Zr6Cr3Ir2Au (Cmmm)

This crystal was built from Zr2CrPt (P4/mmm; itself a constructed crystal) by replacing 66.7% of the Pt by Ir in an ordered pattern, then replacing Pt by Au.

Method
r2SCAN: meta-GGA DFT (our DFT code), gave the structure
HSE06: hybrid DFT (our DFT code), relaxed for itself
PBEsol: plane-wave DFT (our DFT code), relaxed for itself

Computing times, on virtual CPUs of a shared AMD EPYC server
Method | k-points | One run
r2SCAN (our DFT code) | 7×5×7 | 1.9 min on 2 CPUs
PBEsol (our DFT code) | 7×5×7 | 2.1 min on 1 CPU
TM (VASP) | 7×5×7 | not given
r2SCAN+rVV10 (our DFT code) | 7×5×7 | 87 s on 2 CPUs
HSE06 (our DFT code) | 7×5×7 | 3.6 min on 16 CPUs
PBEsol+DMFT (w2dynamics) | 8×6×8 | not given
One run is the wall time to compute the 12-atom cell from scratch, at fixed geometry with those k-points, plus any analysis of its bands, orbitals and charges, which differs between methods. DMFT's k-points and times are for primitive cells, which can have fewer atoms, and one run covers its bands and all the iterations of its loop.

r2SCAN tends to overstate a metal's moments. HSE06 tends to make a metal's bands too wide and its moments too large, so a GGA is often nearer to measurement. Bulk Zr6Cr3Ir2Au was computed with parallel spins. At its relaxed geometry under PBEsol, one antiparallel start ends within 15 meV per magnetic atom, so the true order is left open. That test may not hold for r2SCAN, which finds much larger moments.

Structure
The crystal is orthorhombic (Cmmm). Its primitive cell in fractional coordinates:
a, b, c = 4.686, 6.578, 7.377 Å; α, β, γ = 90°, 108.52°, 90°
Cr 0.5024 0 0.0048
Cr 0.8309 0 0.6618
Cr 0.1667 0 0.3333
Zr 0.9962 0.7532 0.9923
Zr 0.3372 0.7532 0.6744
Zr 0.6667 0.754 0.3333
Zr 0.9962 0.2468 0.9923
Zr 0.3372 0.2468 0.6744
Zr 0.6667 0.246 0.3333
Ir 0.4994 0.5 0.9988
Ir 0.8339 0.5 0.6679
Au 0.1667 0.5 0.3333

Properties
Property | r2SCAN | HSE06 | PBEsol
Formation energy (eV/atom) | −0.325 | n/a | −0.308
Spin moment per atom (μB) | 0.28 | 0.36 | 0.15
Volume per atom (Å³) | 17.97 | n/a | 17.13
Bulk modulus (GPa) | n/a | n/a | 166

It has no band gap in r2SCAN, and the states at the Fermi level are mainly Zr d and Cr d. It has none in HSE06 either. Dynamical mean-field theory (PBEsol+DMFT in w2dynamics; U = 4.5 eV and J = 0.7 eV on Cr d) describes the paramagnet at 600 K. Such results depend on U and J. The paramagnet is a metal whose quasiparticles are damped, so its mass enhancement is rough. It has a mass enhancement of 1.7 and unscreened d moments of up to 1.4 μB.

Stability
At 0 K, r2SCAN finds no imaginary vibration at the zone centre.